Relaxed structures from a DFT study of these cases:
- N on Si's site with added H near the interface of Al2O3 on Si(001)
- N on Si's site near the interface of Al2O3 on Si(001)

They can include metastable forms and reference structures, such as a clean host or a free molecule. Learned potentials proposed many of the starting structures, and made any amorphous part.

A periodic cell (Al54H5O93Si104, net moment 1 μB), relaxed in r2SCAN:
256
Lattice="10.8885 0 0 0 10.8885 0 0.0498 0.3116 31.9149" pbc="T T T"
O 1.446 4.247 0.034
O 4.032 7.099 0.1
Si 8.366 2.583 0.543
Si 0.233 5.3 0.523
Si 5.102 5.926 0.526
Si 6.001 10.431 0.487
Si 7.734 8.765 0.634
Si 10.693 0.443 0.674
Si 2.559 3.194 0.693
Si 3.039 8.259 0.709
Si 6.86 1.34 1.832
Si 1.38 6.967 1.803
Si 6.802 6.976 1.834
Si 9.561 4.168 1.87
Si 9.493 9.699 1.876
Si 1.426 1.553 1.952
Si 4.1 4.351 1.978
Si 4.309 9.682 1.995
Si 5.511 2.846 3.14
Si 2.836 0.159 3.226
Si 8.202 5.594 3.158
Si 0.035 8.32 3.171
Si 8.203 0.14 3.337
Si 10.892 2.86 3.317
Si 2.704 5.669 3.311
Si 5.539 8.271 3.366
Si 6.855 4.216 4.537
Si 4.147 1.548 4.583
Si 1.379 4.254 4.64
Si 9.557 6.962 4.556
Si 1.42 9.68 4.555
Si 9.559 1.504 4.675
Si 4.107 6.966 4.676
Si 6.88 9.644 4.694
Si 5.486 5.553 5.941
Si 0.059 0.127 5.956
Si 5.496 0.18 5.957
Si 2.762 2.878 5.963
Si 8.193 2.895 5.979
Si 0.02 5.621 5.971
Si 2.754 8.342 5.99
Si 8.244 8.286 6.007
Si 1.381 1.515 7.322
Si 6.847 1.521 7.347
Si 4.128 4.225 7.324
Si 9.557 4.254 7.339
Si 6.859 6.899 7.318
Si 1.398 6.972 7.343
Si 9.604 9.667 7.34
Si 4.146 9.754 7.383
H 5.146 10.28 8.62
Si 8.228 0.139 8.687
Si 2.704 0.171 8.712
Si 0.019 2.869 8.685
Si 5.469 2.876 8.695
Si 2.772 5.59 8.678
Si 8.208 5.584 8.718
Si 0.05 8.324 8.713
Si 5.515 8.263 8.698
Si 4.108 1.506 10.035
Si 1.4 4.228 10.032
Si 9.563 1.503 10.085
Si 6.84 4.223 10.066
Si 4.123 6.933 10.073
Si 9.569 6.975 10.056
Si 6.881 9.648 10.052
Si 1.38 9.676 10.098
Si 5.517 0.167 11.358
Si 2.743 2.85 11.389
Si 8.17 2.852 11.442
Si 0.044 5.607 11.373
Si 5.535 5.61 11.445
Si 2.756 8.297 11.424
Si 0.021 0.14 11.481
Si 8.229 8.309 11.456
Si 4.157 4.177 12.699
Si 9.536 4.286 12.711
Si 4.181 9.684 12.678
Si 1.401 1.52 12.811
Si 6.823 1.474 12.837
Si 1.377 6.931 12.786
Si 6.904 6.961 12.862
Si 9.523 9.68 12.867
Si 2.818 5.519 14.013
Si 10.838 2.938 14.063
Si 5.526 8.417 14.107
Si 2.85 10.989 14.064
Si 5.444 2.856 14.168
Si 8.269 5.564 14.236
Si 10.878 8.273 14.178
Si 8.143 0.142 14.285
Si 4.145 6.97 15.266
Si 1.438 4.189 15.369
Si 1.434 9.673 15.378
Si 9.492 1.655 15.528
Si 6.82 4.188 15.542
Si 4.095 1.468 15.564
Si 9.593 6.937 15.694
Si 6.759 9.676 15.727
Si 0.454 0.603 16.423
Si 2.155 2.282 16.576
Si 2.67 8.137 16.624
Si 5.679 5.897 16.651
Si 0.516 5.803 16.765
Si 7.947 2.724 17.05
Si 7.965 8.092 17.037
Si 5.583 0.425 17.103
O 1.571 7.015 17.172
O 6.845 6.894 17.301
O 6.958 1.378 17.518
H 4.88 5.355 17.766
O 3.598 8.721 17.799
H 0.141 0.316 17.852
O 2.2 2.354 18.24
O 0.429 5.034 18.209
O 8.512 8.747 18.405
O 8.28 3.348 18.478
O 5.184 0.372 18.741
Al 1.614 0.852 19.287
Al 1.069 3.627 19.25
O 1.508 10.027 19.278
Al 7.02 0.886 19.415
Al 3.741 8.269 19.457
O 8.782 0.611 19.604
O 2.512 4.673 19.585
O 5.443 7.624 19.592
O 0.344 2.053 19.681
O 5.435 4.698 19.825
Al 1.171 6.05 19.75
O 7.931 5.62 19.86
Al 8.649 9.638 19.938
Al 6.269 6.163 20.024
O 2.258 7.474 20.005
Al 7.627 3.782 20.148
O 10.7 7.208 20.092
O 6.582 2.295 20.322
O 6.908 10.165 20.324
Al 4.435 0.202 20.428
Al 0.866 8.782 20.355
O 2.891 1.047 20.515
Al 9.832 1.605 20.629
Al 3.916 4.428 20.569
O 0.293 4.68 20.58
Al 9.13 6.636 20.704
O 4.288 9.394 20.713
O 10.179 9.631 20.803
Al 6.032 8.706 20.98
O 8.089 8.112 21.09
O 9.073 3.138 21.162
O 4.14 3.037 21.626
O 6.113 6.628 21.778
O 5.23 0.731 21.932
O 10.62 0.934 22.043
O 3.417 5.499 21.997
Al 2.819 1.91 22.062
Al 5.855 2.501 22.069
O 6.934 4.061 22.055
Al 10.446 4.438 22.146
O 1.388 9.215 22.111
O 9.093 5.694 22.233
O 1.531 3.118 22.377
Al 10.652 10.038 22.516
Al 4.661 6.47 22.748
O 6.228 9.138 22.746
O 7.374 1.671 22.909
Al 8.217 8.448 22.893
Al 6.677 10.932 22.913
Al 8.333 3.121 22.972
Al 2.184 4.648 22.971
O 0.73 5.608 23.057
Al 7.231 5.579 23.098
O 10.007 8.306 23.178
O 2.185 0.895 23.336
O 3.991 7.965 23.264
O 8.363 10.221 23.253
O 10.077 3.172 23.447
Al 2.438 8.773 23.409
Al 0.434 1.81 23.512
Al 10.914 6.994 23.948
O 5.3 2.732 23.967
O 5.496 5.573 23.982
O 7.665 7.15 23.959
O 10.762 10.823 24.244
O 7.958 4.35 24.309
Al 4.991 9.179 24.279
O 3.002 4.131 24.423
O 5.747 10.829 24.507
O 1.474 7.845 24.574
Al 4.762 4.208 24.706
O 3.214 9.762 24.724
Al 9.146 10.489 24.839
Al 2.158 0.448 25.09
Al 5.086 1.426 25.092
O 1.048 2.062 25.297
O 10.258 6.163 25.357
Al 8.878 5.066 25.592
Al 7.409 7.681 25.648
O 5.72 8.289 25.647
O 3.457 1.58 25.704
O 8.562 9.051 25.701
Al 2.322 3.168 25.851
O 8.57 0.617 26.186
Al 2.012 8.445 26.196
O 7.726 6.099 26.445
O 1.445 10.226 26.435
O 4.5 4.348 26.484
O 1.855 4.92 26.542
O 5.886 2.024 26.563
O 9.88 4.228 26.81
O 3.479 7.441 26.756
Al 0.289 5.75 26.912
Al 3.396 5.707 27.059
Al 7.366 1.377 27.176
O 0.81 7.526 27.181
Al 5.192 8.113 27.416
Al 8.236 9.757 27.364
O 2.738 2.9 27.734
Al 4.733 2.869 27.675
O 7.259 8.293 27.681
Al 0.416 10.867 27.739
Al 9.682 2.984 27.993
O 9.946 9.728 27.959
O 7.971 2.655 28.176
Al 7.622 6.593 28.171
O 7.059 10.893 28.214
O 10.624 1.525 28.333
O 5.663 6.547 28.263
O 4.687 9.432 28.373
O 9.446 6.89 28.526
Al 10.652 8.136 28.482
O 0.524 5.231 28.68
O 4.436 1.358 28.77
O 3.323 5.285 28.843
Al 2.707 1.546 28.946
Al 1.913 4.198 28.876
O 1.804 10.944 28.93
O 5.607 3.781 28.953
Al 5.459 10.758 29.114
O 7.966 5.23 29.295
Al 5.007 5.404 29.414
Al 7.289 3.642 29.527
Al 9.82 5.414 29.616
O 9.912 3.52 29.682
O 1.652 2.696 29.895
O 0.573 8.581 29.887
Al 10.855 2.079 30.178
Al 1.407 9.946 30.372
O 5.705 10.918 30.834
O 0.395 0.432 31.026
O 5.528 5.558 31.032
O 7.535 3.163 31.15
O 10.294 6.023 31.165
H 8.202 8.698 31.164
H 3.43 2.884 31.531
O 2.627 9.627 31.499
O 9.784 1.989 31.878

A periodic cell (Al54H5O93Si104, net moment 1 μB), relaxed in r2SCAN:
256
Lattice="10.8885 0 0 0 10.8885 0 0.0498 0.3116 31.9149" pbc="T T T"
O 1.443 4.238 0.039
O 4.027 7.09 0.109
Si 8.363 2.577 0.548
Si 0.23 5.292 0.527
Si 5.099 5.918 0.533
Si 5.999 10.426 0.493
Si 7.729 8.758 0.64
Si 10.691 0.437 0.68
Si 2.555 3.184 0.698
Si 3.036 8.253 0.716
Si 6.858 1.335 1.84
Si 1.375 6.96 1.806
Si 6.797 6.969 1.843
Si 9.556 4.163 1.874
Si 9.487 9.694 1.881
Si 1.424 1.546 1.962
Si 4.098 4.338 1.983
Si 4.306 9.678 2.001
Si 2.84 0.156 3.237
Si 5.507 2.837 3.154
Si 8.196 5.583 3.166
Si 0.028 8.312 3.172
Si 8.198 0.134 3.347
Si 10.884 2.852 3.323
Si 2.701 5.658 3.31
Si 5.536 8.268 3.376
Si 1.412 9.673 4.548
Si 4.153 1.541 4.609
Si 6.845 4.21 4.552
Si 1.366 4.252 4.641
Si 9.55 6.956 4.56
Si 9.556 1.497 4.685
Si 4.094 6.962 4.675
Si 6.877 9.64 4.71
Si 5.486 5.57 5.946
Si 0.065 0.12 5.96
Si 5.49 0.156 5.995
Si 2.747 2.876 5.959
Si 8.186 2.883 5.987
Si 0.011 5.617 5.972
Si 2.737 8.338 5.981
Si 8.244 8.282 6.012
H 5.317 2.923 6.958
Si 1.4 1.497 7.329
Si 4.113 4.237 7.311
Si 9.558 4.241 7.338
Si 6.843 6.926 7.334
Si 1.386 6.971 7.34
Si 9.619 9.65 7.34
Si 4.11 9.677 7.341
Si 6.88 1.482 7.369
Si 2.744 0.132 8.698
Si 8.268 0.108 8.696
Si 0.029 2.859 8.684
Si 5.494 2.865 8.699
Si 2.75 5.614 8.689
Si 8.212 5.594 8.705
Si 0.056 8.319 8.711
Si 5.481 8.303 8.684
Si 4.104 1.5 10.024
Si 1.394 4.232 10.028
Si 6.871 9.656 10.036
Si 9.578 1.496 10.086
Si 6.858 4.24 10.063
Si 4.13 6.943 10.066
Si 9.566 6.981 10.052
Si 1.392 9.67 10.094
Si 5.526 0.174 11.35
Si 8.177 2.845 11.431
Si 2.741 2.851 11.376
Si 0.039 5.61 11.371
Si 5.528 5.61 11.435
Si 2.759 8.292 11.422
Si 8.209 8.314 11.44
Si 0.03 0.135 11.477
Si 4.159 4.172 12.689
Si 9.533 4.286 12.707
Si 4.182 9.689 12.668
Si 1.405 1.517 12.806
Si 6.826 1.478 12.832
Si 1.377 6.929 12.783
Si 6.9 6.959 12.854
Si 9.518 9.677 12.853
Si 2.819 5.514 14.006
Si 10.839 2.937 14.056
Si 5.525 8.419 14.099
Si 2.854 10.989 14.06
Si 5.444 2.856 14.164
Si 8.266 5.563 14.23
Si 10.873 8.27 14.17
Si 8.145 0.142 14.277
Si 4.144 6.97 15.257
Si 1.438 4.187 15.365
Si 1.433 9.671 15.368
Si 9.493 1.654 15.523
Si 6.819 4.188 15.54
Si 4.096 1.468 15.562
Si 9.592 6.935 15.688
Si 6.76 9.676 15.721
Si 0.454 0.6 16.417
Si 2.155 2.279 16.573
Si 5.678 5.899 16.646
Si 2.668 8.135 16.617
Si 0.515 5.801 16.76
Si 7.948 2.722 17.047
Si 7.966 8.092 17.033
Si 5.585 0.424 17.099
O 1.569 7.013 17.165
O 6.843 6.895 17.295
O 6.959 1.377 17.515
H 0.141 0.311 17.845
H 4.877 5.36 17.762
O 3.596 8.717 17.793
O 2.197 2.351 18.237
O 0.429 5.032 18.205
O 8.511 8.746 18.401
O 8.282 3.345 18.476
O 5.184 0.369 18.738
Al 1.065 3.624 19.248
Al 1.613 0.849 19.285
O 1.506 10.024 19.276
Al 7.019 0.882 19.413
Al 3.739 8.266 19.452
O 8.781 0.607 19.603
O 2.508 4.668 19.586
O 5.441 7.62 19.59
O 0.342 2.049 19.68
Al 1.169 6.046 19.748
O 5.43 4.695 19.822
O 7.928 5.615 19.858
Al 8.648 9.633 19.936
Al 6.265 6.159 20.023
O 2.256 7.471 20
Al 7.628 3.778 20.147
O 10.698 7.205 20.091
O 6.581 2.292 20.319
O 6.907 10.161 20.322
Al 4.434 0.199 20.425
Al 0.864 8.779 20.353
O 2.89 1.045 20.513
Al 9.831 1.6 20.628
Al 3.913 4.424 20.569
O 0.287 4.677 20.576
Al 9.129 6.631 20.703
O 4.286 9.391 20.708
O 10.177 9.628 20.802
Al 6.03 8.702 20.978
O 8.088 8.108 21.089
O 9.073 3.133 21.162
O 4.139 3.033 21.626
O 6.111 6.625 21.776
O 5.229 0.727 21.93
O 10.619 0.93 22.042
O 3.415 5.495 21.997
Al 2.816 1.907 22.061
Al 5.854 2.497 22.067
O 6.933 4.057 22.053
Al 10.445 4.433 22.145
O 1.387 9.21 22.11
O 9.091 5.689 22.233
O 1.528 3.116 22.374
Al 10.65 10.033 22.515
Al 4.659 6.465 22.747
O 6.225 9.135 22.744
O 7.372 1.667 22.908
Al 8.215 8.444 22.892
Al 6.675 10.928 22.912
Al 8.331 3.117 22.972
Al 2.182 4.644 22.972
O 0.728 5.604 23.056
Al 7.23 5.574 23.097
O 10.005 8.302 23.178
O 2.182 0.893 23.336
O 3.989 7.961 23.264
O 8.361 10.217 23.253
O 10.076 3.168 23.447
Al 2.435 8.768 23.409
Al 0.431 1.805 23.512
Al 10.912 6.989 23.948
O 5.299 2.728 23.967
O 5.495 5.568 23.981
O 7.662 7.146 23.959
O 10.759 10.818 24.244
O 7.957 4.346 24.309
Al 4.989 9.175 24.279
O 3 4.126 24.423
O 5.745 10.825 24.506
O 1.472 7.841 24.575
Al 4.761 4.204 24.706
O 3.212 9.759 24.722
Al 9.144 10.484 24.84
Al 2.156 0.444 25.09
Al 5.085 1.422 25.092
O 1.047 2.057 25.297
O 10.257 6.157 25.357
Al 8.876 5.06 25.593
Al 7.407 7.676 25.648
O 5.718 8.285 25.647
O 3.456 1.576 25.704
O 8.56 9.046 25.701
Al 2.321 3.163 25.852
O 8.568 0.611 26.187
Al 2.009 8.439 26.198
O 7.725 6.094 26.446
O 1.444 10.221 26.436
O 4.499 4.343 26.484
O 1.855 4.915 26.544
O 5.885 2.018 26.565
O 9.878 4.222 26.812
O 3.477 7.437 26.758
Al 0.288 5.744 26.913
Al 3.395 5.703 27.061
Al 7.364 1.372 27.178
O 0.807 7.521 27.182
Al 5.192 8.109 27.418
Al 8.235 9.752 27.366
O 2.737 2.894 27.735
Al 4.732 2.864 27.677
O 7.257 8.287 27.681
Al 0.415 10.861 27.742
Al 9.68 2.978 27.996
O 9.944 9.722 27.96
O 7.969 2.65 28.178
Al 7.62 6.587 28.172
O 7.058 10.887 28.216
O 10.622 1.519 28.336
O 5.66 6.542 28.265
O 4.686 9.426 28.376
O 9.444 6.884 28.528
Al 10.65 8.13 28.484
O 0.522 5.225 28.681
O 4.435 1.353 28.773
O 3.321 5.279 28.845
Al 2.706 1.541 28.949
Al 1.912 4.193 28.876
O 1.803 10.938 28.933
O 5.606 3.776 28.956
Al 5.458 10.753 29.118
O 7.964 5.224 29.296
Al 5.006 5.4 29.417
Al 7.287 3.636 29.531
Al 9.818 5.408 29.618
O 9.91 3.514 29.685
O 1.65 2.691 29.896
O 0.571 8.577 29.889
Al 10.853 2.074 30.182
Al 1.405 9.941 30.377
O 5.704 10.914 30.838
O 0.395 0.427 31.032
O 5.525 5.554 31.037
O 7.533 3.156 31.153
O 10.292 6.015 31.168
H 8.197 8.689 31.171
H 3.422 2.869 31.537
O 2.626 9.619 31.503
O 9.783 1.984 31.883

A periodic cell (Al54H5O93Si104, net moment 1 μB), relaxed in r2SCAN:
256
Lattice="10.8885 0 0 0 10.8885 0 0.0498 0.3116 31.9149" pbc="T T T"
O 1.45 4.253 0.041
O 4.035 7.104 0.111
Si 0.238 5.305 0.531
Si 5.106 5.93 0.535
Si 6.006 10.439 0.497
Si 8.371 2.588 0.552
Si 7.737 8.772 0.641
Si 10.7 0.449 0.683
Si 2.563 3.199 0.699
Si 3.043 8.265 0.72
Si 6.867 1.347 1.845
Si 1.383 6.972 1.813
Si 6.806 6.982 1.842
Si 9.566 4.175 1.878
Si 9.498 9.705 1.881
Si 1.434 1.559 1.962
Si 4.105 4.352 1.986
Si 4.314 9.69 2.004
Si 2.845 0.165 3.24
Si 5.512 2.848 3.155
Si 8.206 5.599 3.165
Si 0.036 8.327 3.179
Si 8.215 0.148 3.347
Si 0.01 2.866 3.325
Si 2.709 5.67 3.317
Si 5.545 8.279 3.376
Si 6.856 4.225 4.545
Si 4.158 1.544 4.609
Si 1.383 4.258 4.65
Si 9.561 6.965 4.565
Si 1.421 9.687 4.559
Si 9.57 1.512 4.689
Si 4.112 6.966 4.679
Si 6.901 9.643 4.704
Si 0.073 0.138 5.974
Si 5.518 0.166 5.977
Si 2.767 2.883 5.975
Si 8.195 2.904 5.98
Si 0.019 5.621 5.976
Si 5.495 5.569 5.952
Si 2.744 8.338 5.981
Si 8.252 8.285 6.019
H 3.041 0.16 6.934
Si 1.382 1.538 7.349
Si 4.129 4.24 7.326
Si 9.544 4.269 7.345
Si 6.849 6.928 7.34
Si 1.396 6.971 7.345
Si 4.115 9.702 7.319
Si 9.605 9.678 7.346
Si 6.858 1.53 7.355
Si 2.726 0.164 8.724
Si 8.234 0.152 8.694
Si 5.481 2.897 8.691
Si 10.885 2.896 8.697
Si 2.773 5.599 8.684
Si 8.2 5.601 8.718
Si 0.047 8.327 8.713
Si 5.496 8.296 8.697
Si 4.13 1.523 10.03
Si 1.393 4.243 10.033
Si 6.867 9.67 10.04
Si 9.559 1.516 10.094
Si 6.846 4.235 10.073
Si 4.133 6.942 10.071
Si 9.561 6.987 10.058
Si 1.38 9.666 10.107
Si 5.518 0.177 11.363
Si 2.734 2.852 11.378
Si 8.168 2.861 11.45
Si 0.039 5.62 11.377
Si 5.529 5.614 11.447
Si 2.762 8.293 11.427
Si 8.207 8.325 11.444
Si 0.018 0.149 11.478
Si 4.154 4.176 12.694
Si 9.534 4.295 12.716
Si 4.178 9.692 12.677
Si 1.399 1.523 12.809
Si 6.82 1.485 12.843
Si 1.374 6.938 12.79
Si 6.898 6.969 12.86
Si 9.513 9.686 12.86
Si 2.815 5.519 14.013
Si 10.838 2.944 14.063
Si 5.522 8.426 14.108
Si 2.848 10.994 14.065
Si 5.438 2.862 14.173
Si 8.266 5.574 14.237
Si 10.871 8.28 14.176
Si 8.141 0.149 14.287
Si 4.142 6.975 15.264
Si 1.436 4.194 15.373
Si 1.428 9.68 15.377
Si 9.491 1.662 15.53
Si 6.816 4.197 15.543
Si 4.091 1.473 15.568
Si 9.59 6.945 15.696
Si 6.757 9.683 15.729
Si 0.45 0.609 16.427
Si 2.152 2.287 16.581
Si 2.666 8.143 16.623
Si 5.676 5.906 16.653
Si 0.513 5.809 16.767
Si 7.963 8.1 17.041
Si 5.582 0.432 17.106
Si 7.944 2.732 17.051
O 1.567 7.022 17.172
O 6.842 6.901 17.303
O 6.956 1.386 17.52
H 4.876 5.365 17.769
O 3.596 8.725 17.797
H 0.137 0.319 17.854
O 2.199 2.36 18.244
O 0.428 5.04 18.212
O 8.51 8.754 18.408
O 8.278 3.356 18.48
O 5.183 0.379 18.744
Al 1.614 0.859 19.293
Al 1.068 3.633 19.254
O 1.508 10.034 19.281
Al 7.019 0.893 19.418
Al 3.74 8.276 19.457
O 8.781 0.618 19.608
O 2.511 4.679 19.59
O 5.443 7.631 19.594
O 0.343 2.059 19.685
O 5.434 4.705 19.828
Al 1.171 6.056 19.754
O 7.93 5.627 19.863
Al 8.648 9.644 19.942
Al 6.267 6.171 20.027
O 2.258 7.481 20.006
O 10.7 7.215 20.096
Al 7.627 3.789 20.152
O 6.581 2.302 20.325
O 6.907 10.172 20.328
Al 4.435 0.209 20.432
Al 0.866 8.789 20.358
O 2.891 1.054 20.52
Al 9.831 1.611 20.633
Al 3.916 4.435 20.573
O 0.292 4.686 20.584
Al 9.13 6.643 20.708
O 4.287 9.4 20.715
O 10.179 9.638 20.807
Al 6.031 8.712 20.984
O 8.089 8.119 21.095
O 9.073 3.144 21.166
O 4.141 3.044 21.631
O 6.112 6.637 21.781
O 5.229 0.738 21.937
O 10.62 0.941 22.047
O 3.417 5.506 22.001
Al 2.82 1.917 22.067
Al 5.855 2.508 22.073
O 6.934 4.068 22.059
O 1.388 9.221 22.115
Al 10.446 4.445 22.151
O 9.093 5.7 22.238
O 1.531 3.125 22.382
Al 10.651 10.044 22.52
Al 4.66 6.476 22.752
O 6.227 9.145 22.75
O 7.374 1.678 22.913
Al 8.217 8.455 22.898
Al 6.677 10.939 22.918
Al 8.333 3.128 22.976
Al 2.184 4.655 22.977
O 0.73 5.615 23.061
Al 7.232 5.585 23.103
O 10.007 8.313 23.183
O 2.185 0.901 23.341
O 3.991 7.972 23.269
O 8.363 10.228 23.258
Al 2.438 8.78 23.414
Al 0.434 1.816 23.516
O 10.077 3.179 23.45
O 5.301 2.739 23.972
O 5.497 5.579 23.985
Al 10.914 7.001 23.953
O 7.665 7.157 23.964
O 10.762 10.829 24.249
O 7.959 4.357 24.314
Al 4.992 9.186 24.285
O 3.003 4.138 24.428
O 5.747 10.836 24.512
O 1.475 7.852 24.579
Al 4.763 4.215 24.711
O 3.214 9.768 24.729
Al 9.147 10.496 24.844
Al 2.159 0.455 25.096
Al 5.087 1.432 25.098
O 1.05 2.069 25.301
O 10.259 6.168 25.362
Al 8.879 5.071 25.598
O 3.458 1.587 25.709
Al 7.41 7.688 25.654
O 5.72 8.296 25.653
O 8.564 9.057 25.706
Al 2.324 3.174 25.857
O 8.571 0.623 26.192
Al 2.012 8.451 26.202
O 1.446 10.233 26.441
O 4.502 4.355 26.489
O 1.857 4.926 26.548
O 7.728 6.105 26.451
O 5.888 2.031 26.569
O 9.881 4.234 26.816
O 3.48 7.448 26.763
Al 0.291 5.756 26.917
Al 3.398 5.714 27.065
Al 7.368 1.384 27.183
O 0.81 7.532 27.186
Al 5.195 8.121 27.423
Al 8.238 9.764 27.37
O 2.74 2.906 27.74
Al 4.735 2.876 27.682
O 7.261 8.299 27.685
Al 0.419 10.873 27.747
Al 9.684 2.99 28
O 9.947 9.734 27.965
O 7.973 2.661 28.183
Al 7.624 6.599 28.177
O 7.062 10.899 28.22
O 10.626 1.531 28.34
O 5.665 6.554 28.27
O 4.69 9.438 28.382
O 9.447 6.896 28.533
Al 10.654 8.142 28.488
O 0.526 5.237 28.685
O 4.439 1.365 28.777
O 3.325 5.291 28.849
Al 1.916 4.205 28.882
O 1.808 10.95 28.936
Al 2.71 1.553 28.952
O 5.61 3.788 28.96
Al 5.462 10.765 29.123
O 7.969 5.236 29.302
Al 5.01 5.411 29.421
Al 7.292 3.648 29.536
Al 9.822 5.421 29.623
O 9.915 3.526 29.689
O 1.654 2.703 29.901
O 0.577 8.589 29.891
Al 10.858 2.085 30.186
Al 1.411 9.952 30.38
O 5.71 10.928 30.843
O 0.401 0.439 31.034
O 5.53 5.564 31.04
O 7.54 3.168 31.158
O 10.299 6.028 31.172
H 8.204 8.706 31.171
H 3.432 2.888 31.536
O 2.63 9.63 31.508
O 9.791 1.996 31.887
